Relaxed structures from a DFT study of interstitial H near the interface of SiO2 on Si(001) (model 3)

They can include metastable forms and reference structures, such as a clean host or a free molecule. Learned potentials proposed many of the starting structures, and made any amorphous part.

A periodic cell (H7O69Si133, charge +1), relaxed in r2SCAN:
209
Lattice="10.8886 0 0 0 10.8886 0 0.5359 0.1607 30.0152" pbc="T T T"
O 8.308 2.711 0.239
O 2.801 8.192 0.153
Si 4.378 4.102 0.633
Si 1.644 7.101 0.599
Si 3.914 9.316 0.632
Si 1.274 1.281 0.706
Si 9.128 9.099 0.748
Si 7.238 1.567 0.762
Si 9.424 3.78 0.822
Si 7.441 7.381 0.766
Si 2.808 5.416 1.846
Si 5.57 8.216 1.94
Si 2.821 0.041 1.969
Si 8.319 5.525 1.962
Si 0.085 8.214 1.966
Si 5.669 2.776 2.05
Si 8.295 10.854 2.09
Si 0.04 2.626 2.163
Si 4.225 1.392 3.322
Si 1.483 4.093 3.316
Si 4.217 6.769 3.257
Si 1.452 9.576 3.345
Si 6.981 4.171 3.391
Si 9.712 6.796 3.37
Si 6.838 9.574 3.402
Si 9.631 1.277 3.51
Si 2.857 8.166 4.631
Si 2.86 2.751 4.682
Si 0.166 5.446 4.729
Si 5.562 5.482 4.716
Si 8.283 8.18 4.68
Si 5.536 0.054 4.757
Si 8.298 2.753 4.751
Si 0.15 10.865 4.814
Si 1.516 1.394 6.089
Si 6.923 1.405 6.099
Si 4.214 4.105 6.064
Si 9.688 4.093 6.093
Si 1.525 6.827 6.056
Si 6.938 6.839 6.074
Si 4.185 9.532 6.056
Si 9.637 9.508 6.1
Si 5.574 2.765 7.441
Si 2.874 5.473 7.433
Si 8.313 5.466 7.421
Si 0.141 8.162 7.425
Si 5.577 8.207 7.429
Si 2.859 10.905 7.436
Si 8.299 10.915 7.439
Si 0.157 2.745 7.46
Si 4.228 1.389 8.783
Si 9.672 1.378 8.807
Si 1.521 4.115 8.809
Si 6.955 4.114 8.79
Si 4.235 6.834 8.8
Si 9.681 6.812 8.792
Si 1.488 9.541 8.783
Si 6.936 9.566 8.804
Si 2.864 8.203 10.148
Si 8.313 8.182 10.13
Si 5.585 0.062 10.157
Si 2.895 2.751 10.154
Si 8.312 2.758 10.156
Si 5.62 5.486 10.152
Si 11.045 5.47 10.163
Si 11.031 10.893 10.157
Si 1.537 1.369 11.485
Si 6.948 1.41 11.535
Si 4.273 4.119 11.51
Si 9.675 4.121 11.517
Si 1.51 6.842 11.525
Si 6.978 6.836 11.529
Si 9.655 9.531 11.504
Si 4.228 9.579 11.496
Si 11.049 2.717 12.798
Si 5.61 8.239 12.828
Si 5.646 2.832 12.93
Si 2.954 5.513 12.852
Si 8.341 5.483 12.916
Si 10.999 8.173 12.882
Si 2.873 10.912 12.887
Si 8.281 10.881 12.851
Si 9.675 1.357 14.128
Si 1.514 4.118 14.111
Si 4.311 1.356 14.234
Si 4.298 6.914 14.221
Si 1.487 9.519 14.21
Si 9.681 6.829 14.32
Si 6.931 9.546 14.262
Si 7.01 4.18 14.357
Si 3.133 3.001 15.344
Si 11.049 10.93 15.513
Si 8.427 2.716 15.571
Si 11.118 5.423 15.567
Si 2.854 8.195 15.567
Si 5.729 5.72 15.666
Si 8.308 8.227 15.662
Si 5.625 10.929 15.678
O 1.198 1.143 16.255
Si 10.126 3.739 16.833
Si 7.305 1.173 16.941
Si 4.128 4.524 16.853
Si 1.786 6.564 16.898
Si 4.04 9.68 16.908
Si 9.486 9.814 16.937
Si 6.896 7.146 17.256
O 2.955 5.52 17.407
O 8.361 10.906 17.437
Si 0.77 2.115 17.508
H 3.114 10.624 17.597
O 2.212 2.66 18.036
O 4.936 3.857 18.083
H 9.663 4.21 18.146
O 1.048 7.155 18.222
O 6.779 1.975 18.26
O 10.03 9.006 18.253
Si 5.378 8.555 18.411
O 10.886 1.179 18.585
Si 6.263 3.375 18.88
O 7.457 4.476 18.887
H 2.471 2.77 18.962
O 9.5 6.455 18.955
Si 10.597 7.658 18.972
Si 7.925 6.033 19.14
O 6.013 9.787 19.314
O 4.707 7.511 19.498
Si 10.737 1.183 20.198
O 5.751 3.124 20.373
O 11.01 8.076 20.475
O 9.168 1.128 20.606
O 4.616 0.769 20.734
O 0.56 2.541 20.697
O 7.661 6.307 20.729
Si 5.581 10.362 20.779
O 0.574 10.734 20.762
O 3.141 2.896 20.886
Si 4.466 7.63 21.109
Si 4.628 2.319 21.205
O 1.499 4.887 21.445
O 2.949 7.178 21.423
Si 10.852 9.38 21.422
O 4.768 9.173 21.528
O 6.922 10.818 21.536
Si 1.699 3.272 21.581
Si 8.496 0.152 21.728
O 9.259 9.614 21.651
O 5.443 6.666 21.948
Si 6.931 6.086 22.171
Si 2.26 6.022 22.323
O 6.89 4.52 22.604
O 5.069 2.531 22.744
O 0.724 9.141 22.814
O 1.56 2.695 23.071
O 3.425 5.215 23.104
O 8.748 0.834 23.156
O 1.294 6.666 23.433
O 7.62 6.919 23.375
Si 6.115 3.467 23.575
H 1.959 3.147 23.825
Si 0.596 8.021 23.973
O 9.943 7.694 24.22
O 7.131 2.507 24.376
Si 8.022 1.167 24.554
O 5.278 4.324 24.663
Si 3.86 5.087 24.651
Si 8.512 7.181 24.704
O 7.093 10.783 24.964
O 2.68 4.167 25.289
O 3.985 6.539 25.332
O 1.26 8.555 25.324
O 8.675 5.785 25.524
O 9.214 1.443 25.604
O 7.897 8.337 25.667
O 5.376 8.796 25.737
H 2.769 10.534 25.799
Si 6.82 9.518 25.948
O 0.702 2.671 26.176
Si 4.477 7.628 26.432
Si 2.083 9.403 26.432
Si 1.988 3.547 26.616
Si 10.102 2.234 26.691
O 9.322 3.618 27.034
Si 8.935 5.195 27.011
O 3.181 8.366 27.063
O 3.088 2.611 27.335
O 5.272 4.134 27.422
O 6.889 10.137 27.45
O 5.34 6.811 27.542
O 1.6 4.784 27.57
O 1.065 9.975 27.554
O 5.35 1.431 27.733
O 10.155 6.043 27.693
O 7.569 5.382 27.846
O 10.319 1.196 27.922
Si 4.542 2.803 28.013
Si 5.985 5.434 28.107
Si 6.125 0.22 28.497
Si 0.555 5.535 28.547
Si 10.998 10.764 28.59
O 9.894 9.729 29.185
O 1.361 6.727 29.285
H 7.688 7.307 29.349
O 5.062 10.198 29.311
O 7.193 0.923 29.48
O 4.393 3.096 29.603
O 10.895 4.45 29.604
H 2.32 2.367 29.708
O 5.734 5.349 29.712
O 0.934 0.317 29.908

A periodic cell (H7O69Si133, charge +1), relaxed in r2SCAN:
209
Lattice="10.8886 0 0 0 10.8886 0 0.5359 0.1607 30.0152" pbc="T T T"
O 2.816 8.185 0.147
O 8.323 2.701 0.238
Si 4.396 4.103 0.633
Si 1.66 7.095 0.598
Si 3.935 9.309 0.621
Si 1.288 1.278 0.711
Si 9.138 9.095 0.741
Si 7.25 1.561 0.764
Si 9.44 3.77 0.82
Si 7.453 7.372 0.763
Si 2.819 5.407 1.848
Si 5.579 8.204 1.939
Si 2.835 0.029 1.964
Si 8.329 5.514 1.959
Si 0.092 8.203 1.961
Si 5.677 2.767 2.051
Si 8.299 10.841 2.091
Si 0.048 2.614 2.169
Si 4.231 1.381 3.325
Si 1.491 4.081 3.319
Si 4.224 6.758 3.26
Si 1.459 9.562 3.34
Si 6.987 4.16 3.392
Si 9.718 6.785 3.371
Si 6.843 9.561 3.405
Si 9.633 1.262 3.512
Si 2.855 8.149 4.631
Si 2.859 2.733 4.689
Si 0.165 5.429 4.733
Si 5.562 5.463 4.72
Si 8.283 8.162 4.686
Si 5.534 0.036 4.761
Si 8.295 2.733 4.753
Si 0.147 10.842 4.811
Si 1.506 1.37 6.088
Si 6.919 1.387 6.105
Si 4.213 4.088 6.075
Si 9.683 4.071 6.095
Si 1.523 6.81 6.062
Si 6.934 6.819 6.079
Si 4.177 9.513 6.059
Si 9.634 9.49 6.107
Si 8.301 5.437 7.425
Si 2.865 5.453 7.443
Si 0.134 8.139 7.434
Si 5.562 8.181 7.433
Si 2.841 10.878 7.438
Si 8.288 10.894 7.448
Si 0.143 2.712 7.462
Si 5.566 2.738 7.454
Si 4.205 1.361 8.785
Si 9.654 1.356 8.825
Si 1.509 4.077 8.804
Si 6.946 4.089 8.806
Si 4.222 6.815 8.819
Si 9.672 6.778 8.793
Si 1.475 9.518 8.798
Si 6.914 9.544 8.806
Si 8.29 8.147 10.114
Si 2.877 2.721 10.163
Si 8.291 2.729 10.187
Si 5.596 5.449 10.169
Si 11.031 5.419 10.159
Si 2.842 8.178 10.174
Si 5.547 10.917 10.162
Si 11.018 10.871 10.171
Si 1.521 1.349 11.507
Si 6.88 1.395 11.54
Si 4.246 4.084 11.534
Si 9.678 4.083 11.546
Si 1.504 6.769 11.523
Si 6.964 6.805 11.525
Si 9.626 9.489 11.485
Si 4.192 9.567 11.535
Si 10.961 8.088 12.831
Si 5.582 8.19 12.829
Si 8.217 10.838 12.798
Si 11.063 2.698 12.854
Si 2.909 5.44 12.899
Si 8.326 5.457 12.918
Si 2.846 10.919 12.943
Si 5.567 2.775 12.982
Si 9.613 1.295 14.056
Si 1.432 9.433 14.132
Si 1.549 4.054 14.232
Si 4.287 6.856 14.24
Si 6.892 9.517 14.24
Si 6.988 4.147 14.343
Si 9.662 6.797 14.332
Si 4.209 1.403 14.367
Si 10.902 10.762 15.397
Si 8.41 2.67 15.512
Si 2.819 8.174 15.522
Si 11.089 5.393 15.601
Si 8.283 8.224 15.641
Si 3.028 2.943 15.748
Si 5.822 5.744 15.71
Si 5.577 10.884 15.652
O 1.084 0.923 16.081
Si 10.112 3.647 16.806
Si 4.156 4.662 16.794
Si 7.264 1.145 16.857
Si 1.762 6.589 16.889
Si 3.99 9.644 16.89
Si 9.411 9.79 16.926
Si 0.831 2.014 17.252
O 2.357 2.613 17.281
Si 6.919 7.199 17.265
O 2.99 5.615 17.437
O 8.336 10.935 17.453
H 3.079 10.589 17.596
O 6.655 2.05 18.102
H 9.689 4.011 18.173
O 1.069 7.233 18.212
O 4.822 4.004 18.339
O 9.978 9.02 18.262
Si 5.363 8.575 18.395
O 11.205 1.183 18.542
O 7.478 4.52 18.805
Si 6.361 3.385 18.912
O 9.557 6.45 18.944
H 4.108 3.806 18.99
Si 10.612 7.697 18.967
Si 7.974 6.079 19.117
O 5.976 9.856 19.247
O 4.777 7.538 19.54
Si 10.963 1.226 20.138
O 5.948 3.064 20.407
O 9.379 1.22 20.53
O 11.035 8.118 20.468
O 0.782 2.588 20.624
O 7.719 6.277 20.716
Si 5.672 10.414 20.743
O 4.657 0.791 20.798
O 3.382 3.078 20.802
O 0.725 10.76 20.753
Si 4.759 2.337 21.247
Si 4.58 7.679 21.153
O 7.06 10.953 21.341
O 1.643 4.965 21.387
Si 10.94 9.434 21.41
Si 1.9 3.356 21.488
O 3.052 7.284 21.497
Si 8.621 0.283 21.635
O 4.97 9.204 21.566
O 9.359 9.732 21.637
O 5.529 6.668 21.968
Si 7.021 6.096 22.182
Si 2.348 6.087 22.33
O 6.983 4.537 22.639
O 5.167 2.562 22.783
O 0.787 9.165 22.81
O 1.818 2.725 22.962
O 8.757 0.98 23.073
O 3.494 5.264 23.12
O 1.332 6.686 23.418
O 7.732 6.952 23.352
Si 6.198 3.509 23.629
H 2.156 3.182 23.742
Si 0.667 8.052 23.975
O 10.021 7.736 24.268
Si 8.082 1.194 24.522
O 7.184 2.542 24.454
O 5.345 4.383 24.683
Si 3.913 5.124 24.671
Si 8.584 7.204 24.712
O 7.177 10.78 24.902
O 2.74 4.181 25.285
O 1.373 8.584 25.304
O 4.013 6.573 25.354
O 8.718 5.796 25.514
O 9.298 1.421 25.555
O 7.944 8.35 25.666
O 5.428 8.815 25.72
H 2.818 10.588 25.849
Si 6.873 9.542 25.921
O 0.747 2.675 26.141
Si 4.533 7.659 26.444
Si 2.143 9.433 26.449
Si 2.024 3.554 26.599
Si 10.152 2.228 26.661
O 9.355 3.605 26.993
Si 8.966 5.183 26.998
O 3.25 8.409 27.086
O 3.112 2.611 27.327
O 5.28 4.147 27.419
O 6.926 10.18 27.413
O 5.397 6.827 27.541
O 1.619 4.781 27.557
O 1.086 9.961 27.553
O 5.367 1.438 27.734
O 10.178 6.03 27.692
O 7.596 5.355 27.829
O 10.359 1.195 27.896
Si 4.561 2.81 28.013
Si 6.015 5.435 28.106
Si 6.148 0.224 28.488
Si 0.578 5.521 28.546
Si 11.019 10.762 28.584
O 9.907 9.737 29.179
O 1.384 6.714 29.281
H 7.7 7.298 29.345
O 5.098 10.178 29.294
O 7.212 0.92 29.477
O 4.406 3.102 29.6
O 10.915 4.434 29.598
H 2.336 2.372 29.72
O 5.76 5.346 29.71
O 0.954 0.317 29.899

A periodic cell (H7O69Si133, charge +1), relaxed in r2SCAN:
209
Lattice="10.8886 0 0 0 10.8886 0 0.5359 0.1607 30.0152" pbc="T T T"
O 2.806 8.19 0.139
O 8.315 2.704 0.237
Si 4.396 4.103 0.625
Si 1.65 7.099 0.59
Si 3.927 9.312 0.613
Si 1.283 1.286 0.706
Si 9.137 9.097 0.738
Si 7.245 1.561 0.763
Si 9.428 3.775 0.819
Si 7.448 7.376 0.76
Si 2.814 5.409 1.835
Si 5.573 8.209 1.933
Si 2.829 0.035 1.958
Si 5.674 2.77 2.049
Si 8.321 5.519 1.96
Si 0.089 8.206 1.96
Si 8.298 10.844 2.088
Si 0.042 2.621 2.164
Si 4.225 1.386 3.32
Si 1.486 4.088 3.312
Si 4.217 6.762 3.25
Si 1.455 9.569 3.336
Si 6.982 4.164 3.391
Si 9.713 6.79 3.369
Si 6.838 9.566 3.4
Si 9.629 1.268 3.508
Si 2.852 8.155 4.625
Si 2.855 2.741 4.684
Si 0.163 5.435 4.73
Si 5.556 5.471 4.713
Si 8.278 8.169 4.682
Si 5.531 0.043 4.757
Si 8.292 2.74 4.751
Si 0.145 10.849 4.806
Si 1.503 1.378 6.083
Si 6.915 1.395 6.103
Si 4.209 4.098 6.068
Si 9.681 4.078 6.091
Si 1.52 6.818 6.058
Si 6.928 6.825 6.074
Si 4.174 9.519 6.054
Si 9.63 9.498 6.102
Si 5.562 2.751 7.448
Si 8.298 5.445 7.42
Si 2.864 5.463 7.441
Si 11.019 8.148 7.429
Si 5.559 8.19 7.428
Si 2.839 10.887 7.432
Si 8.287 10.902 7.444
Si 0.139 2.719 7.458
Si 4.201 1.374 8.777
Si 9.652 1.364 8.824
Si 1.506 4.085 8.797
Si 6.944 4.098 8.804
Si 4.222 6.826 8.817
Si 9.666 6.788 8.786
Si 1.472 9.529 8.793
Si 6.91 9.553 8.8
Si 11.026 5.428 10.147
Si 8.287 8.157 10.111
Si 5.548 10.935 10.15
Si 2.871 2.73 10.159
Si 8.288 2.736 10.186
Si 5.599 5.461 10.167
Si 2.841 8.194 10.169
Si 11.016 10.879 10.173
Si 1.517 1.359 11.511
Si 6.879 1.399 11.542
Si 4.246 4.091 11.523
Si 9.679 4.092 11.539
Si 1.497 6.781 11.507
Si 6.966 6.819 11.529
Si 9.62 9.499 11.487
Si 4.19 9.596 11.522
Si 10.958 8.093 12.825
Si 5.585 8.23 12.812
Si 8.217 10.848 12.81
Si 11.052 2.705 12.856
Si 2.907 5.454 12.873
Si 8.333 5.461 12.917
Si 2.853 10.941 12.948
Si 5.562 2.783 12.977
Si 9.601 1.313 14.078
Si 1.421 9.452 14.117
Si 1.561 4.063 14.21
Si 4.279 6.885 14.189
Si 6.982 4.154 14.33
Si 9.666 6.805 14.338
Si 6.89 9.529 14.256
Si 4.207 1.43 14.386
Si 10.894 10.764 15.402
Si 8.377 2.676 15.539
Si 2.832 8.201 15.494
Si 11.088 5.359 15.591
Si 5.799 5.78 15.628
Si 8.266 8.207 15.656
Si 5.588 10.916 15.672
Si 3.004 2.979 15.764
O 1.083 0.902 16.108
Si 10.097 3.633 16.816
Si 4.309 4.573 16.812
Si 1.716 6.643 16.835
Si 7.269 1.15 16.935
Si 4.006 9.65 16.882
Si 9.412 9.768 16.925
Si 0.814 2.002 17.27
O 2.315 2.652 17.273
Si 6.923 7.124 17.27
O 8.35 10.913 17.456
O 3.077 5.686 17.55
H 3.088 10.556 17.627
O 6.733 1.992 18.23
O 5.019 4.027 18.159
H 9.707 4.035 18.178
O 1.084 7.221 18.211
O 9.999 8.997 18.253
H 3.42 6.121 18.365
Si 5.357 8.516 18.36
O 11.202 1.18 18.567
Si 6.314 3.393 18.913
O 7.553 4.445 18.927
O 9.568 6.428 18.937
Si 10.61 7.678 18.976
Si 7.994 6.01 19.149
O 5.985 9.751 19.25
O 4.63 7.472 19.448
Si 10.904 1.179 20.157
O 5.813 3.106 20.397
O 9.309 1.097 20.492
O 11.048 8.086 20.47
O 0.639 2.548 20.711
O 7.744 6.312 20.734
Si 5.642 10.343 20.732
O 4.68 0.747 20.757
O 0.7 10.723 20.763
O 3.236 2.893 21.019
Si 4.501 7.609 21.091
Si 4.706 2.294 21.25
O 1.576 4.898 21.414
O 2.985 7.19 21.445
Si 10.943 9.392 21.431
O 7.033 10.792 21.388
O 4.869 9.134 21.498
Si 8.588 0.187 21.642
Si 1.768 3.28 21.598
O 9.362 9.655 21.68
O 5.486 6.607 21.867
Si 6.984 6.076 22.161
Si 2.306 6.013 22.334
O 6.965 4.516 22.612
O 5.209 2.474 22.777
O 0.81 9.115 22.819
O 8.738 0.938 23.052
O 1.528 2.765 23.102
O 3.478 5.215 23.11
O 1.331 6.638 23.446
O 7.617 6.942 23.37
Si 6.202 3.466 23.601
H 1.973 3.182 23.849
Si 0.63 7.995 23.976
O 9.968 7.676 24.173
O 7.218 2.545 24.445
Si 8.093 1.183 24.509
O 5.338 4.333 24.658
Si 3.919 5.094 24.655
Si 8.538 7.184 24.688
O 7.18 10.782 24.915
O 2.741 4.186 25.309
O 4.048 6.556 25.312
O 1.264 8.515 25.347
O 9.325 1.407 25.526
O 8.689 5.783 25.501
O 7.952 8.347 25.658
O 5.432 8.812 25.718
H 2.759 10.519 25.76
Si 6.879 9.537 25.92
O 0.751 2.681 26.162
Si 4.535 7.644 26.417
Si 2.104 9.388 26.426
Si 10.151 2.22 26.648
Si 2.032 3.551 26.62
O 9.339 3.59 26.977
Si 8.957 5.17 26.98
O 3.233 8.377 27.043
O 3.119 2.597 27.333
O 5.287 4.139 27.413
O 6.932 10.163 27.419
O 5.392 6.818 27.526
O 1.639 4.773 27.591
O 1.101 9.959 27.561
O 5.381 1.431 27.725
O 10.184 6.012 27.657
O 7.6 5.353 27.831
O 10.348 1.183 27.884
Si 4.572 2.801 28.008
Si 6.016 5.432 28.096
Si 6.152 0.215 28.483
Si 0.571 5.523 28.541
Si 11.02 10.76 28.578
O 9.912 9.732 29.176
O 1.36 6.728 29.277
H 7.698 7.298 29.342
O 5.091 10.178 29.287
O 7.209 0.911 29.481
O 4.42 3.091 29.597
O 10.895 4.448 29.598
H 2.337 2.384 29.721
O 5.756 5.347 29.701
O 0.947 0.33 29.894

A periodic cell (H7O69Si133, charge -1), relaxed in r2SCAN:
209
Lattice="10.8886 0 0 0 10.8886 0 0.5359 0.1607 30.0152" pbc="T T T"
O 2.814 8.191 0.16
O 8.322 2.706 0.263
Si 4.388 4.109 0.624
Si 1.655 7.098 0.601
Si 3.933 9.316 0.627
Si 1.274 1.301 0.721
Si 9.142 9.105 0.744
Si 7.246 1.565 0.779
Si 9.43 3.784 0.846
Si 7.453 7.383 0.775
Si 2.819 5.413 1.854
Si 2.825 0.039 1.966
Si 8.319 5.525 1.982
Si 0.092 8.208 1.97
Si 5.579 8.214 1.952
Si 5.671 2.778 2.055
Si 8.303 10.848 2.103
Si 0.048 2.634 2.191
Si 4.228 1.387 3.331
Si 1.495 4.095 3.338
Si 4.225 6.763 3.27
Si 6.981 4.164 3.408
Si 9.719 6.794 3.386
Si 1.46 9.568 3.351
Si 6.847 9.568 3.419
Si 9.637 1.269 3.526
Si 2.86 8.157 4.645
Si 2.864 2.741 4.704
Si 5.563 5.472 4.736
Si 8.287 8.171 4.704
Si 5.538 0.046 4.772
Si 8.299 2.74 4.769
Si 0.17 5.441 4.752
Si 0.153 10.85 4.826
Si 1.514 1.376 6.106
Si 6.925 1.394 6.122
Si 4.219 4.095 6.092
Si 9.69 4.077 6.112
Si 1.531 6.819 6.082
Si 6.94 6.824 6.097
Si 4.185 9.52 6.075
Si 9.642 9.497 6.125
Si 8.31 5.444 7.446
Si 0.153 2.72 7.482
Si 5.576 2.749 7.472
Si 2.874 5.459 7.464
Si 0.143 8.148 7.455
Si 5.571 8.188 7.453
Si 2.852 10.886 7.457
Si 8.298 10.901 7.467
Si 4.217 1.372 8.803
Si 9.668 1.36 8.846
Si 1.521 4.084 8.828
Si 6.959 4.094 8.831
Si 4.235 6.819 8.841
Si 9.682 6.784 8.814
Si 1.488 9.524 8.82
Si 6.926 9.549 8.827
Si 8.304 8.153 10.141
Si 2.892 2.728 10.189
Si 8.309 2.732 10.211
Si 11.042 5.428 10.182
Si 5.612 5.455 10.194
Si 2.855 8.182 10.196
Si 5.564 10.931 10.178
Si 11.033 10.877 10.198
Si 1.538 1.353 11.537
Si 1.516 6.775 11.549
Si 9.644 9.493 11.517
Si 4.209 9.581 11.545
Si 6.901 1.397 11.568
Si 4.265 4.088 11.562
Si 9.697 4.084 11.571
Si 6.982 6.81 11.555
Si 5.597 8.214 12.84
Si 8.24 10.844 12.834
Si 11.087 2.708 12.888
Si 2.925 5.446 12.921
Si 8.344 5.451 12.947
Si 10.979 8.095 12.869
Si 5.594 2.777 13.01
Si 2.871 10.921 12.969
Si 9.635 1.308 14.094
Si 4.3 6.883 14.236
Si 1.453 9.445 14.171
Si 1.59 4.047 14.268
Si 6.914 9.516 14.272
Si 4.231 1.406 14.392
Si 7.002 4.156 14.381
Si 9.686 6.784 14.364
Si 10.911 10.762 15.444
Si 8.438 2.68 15.559
Si 11.128 5.384 15.631
Si 2.837 8.17 15.553
Si 5.781 5.751 15.687
Si 8.276 8.183 15.669
Si 5.609 10.896 15.683
Si 3.083 2.952 15.792
O 1.054 0.9 16.181
Si 10.162 3.644 16.847
Si 7.301 1.145 16.919
Si 4.244 4.611 16.918
Si 1.814 6.558 16.937
Si 4.024 9.641 16.907
Si 9.426 9.739 16.935
O 2.412 2.551 17.273
Si 6.91 7.143 17.285
Si 0.87 2.017 17.362
O 3.044 5.607 17.445
O 8.358 10.886 17.437
H 3.104 10.589 17.594
O 6.774 2 18.192
O 5.054 4.01 18.188
H 9.709 4.046 18.184
O 1.096 7.215 18.237
O 10.009 8.976 18.26
Si 5.369 8.546 18.427
O 11.192 1.214 18.637
Si 6.364 3.394 18.904
O 7.595 4.458 18.881
O 9.565 6.422 18.933
Si 10.627 7.653 18.991
Si 7.993 6.021 19.136
O 5.974 9.818 19.289
H 1.555 3.651 19.535
O 4.733 7.514 19.539
Si 10.75 1.177 20.209
O 9.135 0.936 20.402
O 5.996 3.065 20.415
O 10.994 8.064 20.502
O 4.652 0.829 20.738
O 7.7 6.331 20.713
O 3.376 3.13 20.758
Si 5.566 10.4 20.765
O 0.574 10.7 20.762
O 11.14 2.502 20.955
Si 1.696 3.417 21.047
Si 4.485 7.671 21.149
Si 4.711 2.403 21.167
O 1.449 5.061 21.399
Si 10.866 9.373 21.45
O 2.983 7.245 21.504
O 4.749 9.226 21.525
O 6.933 10.749 21.528
Si 8.504 0.121 21.654
O 9.28 9.588 21.751
O 5.515 6.755 21.988
Si 6.991 6.139 22.168
Si 2.276 6.032 22.335
O 6.946 4.584 22.627
O 5.148 2.563 22.738
O 1.815 2.832 22.652
O 0.762 9.125 22.831
O 8.732 0.929 23.034
H 2.643 3.066 23.071
O 3.488 5.248 23.087
O 7.724 6.969 23.357
O 1.405 6.685 23.541
Si 6.164 3.51 23.569
Si 0.677 8.033 24.012
O 10.037 7.687 24.325
O 7.185 2.562 24.397
Si 8.077 1.216 24.469
Si 3.913 5.137 24.623
O 5.329 4.362 24.669
Si 8.573 7.205 24.71
O 7.176 10.817 24.93
O 2.761 4.271 25.35
O 4.075 6.6 25.296
O 1.328 8.643 25.348
O 9.296 1.454 25.51
O 8.664 5.802 25.54
O 7.947 8.367 25.667
O 5.434 8.852 25.743
Si 6.886 9.565 25.92
H 2.85 10.597 25.897
O 0.752 2.685 26.149
Si 4.549 7.66 26.413
Si 2.159 9.439 26.471
Si 10.152 2.234 26.623
Si 2.032 3.569 26.581
O 9.354 3.604 27.003
Si 8.957 5.179 27.002
O 3.257 8.385 27.078
O 3.113 2.609 27.321
O 5.303 4.137 27.428
O 6.945 10.181 27.432
O 5.41 6.825 27.524
O 1.616 4.746 27.612
O 1.142 9.972 27.623
O 5.368 1.435 27.75
O 10.177 6.025 27.695
O 10.343 1.179 27.856
O 7.609 5.346 27.878
Si 4.557 2.811 28.003
Si 6.019 5.438 28.1
Si 6.157 0.224 28.49
Si 0.572 5.519 28.554
Si 11.017 10.779 28.583
O 9.911 9.742 29.184
O 1.374 6.721 29.291
O 5.106 10.18 29.307
H 7.699 7.298 29.36
O 7.209 0.923 29.497
O 4.402 3.105 29.598
O 10.899 4.464 29.637
H 2.337 2.386 29.73
O 5.739 5.364 29.708
O 0.895 0.371 29.926
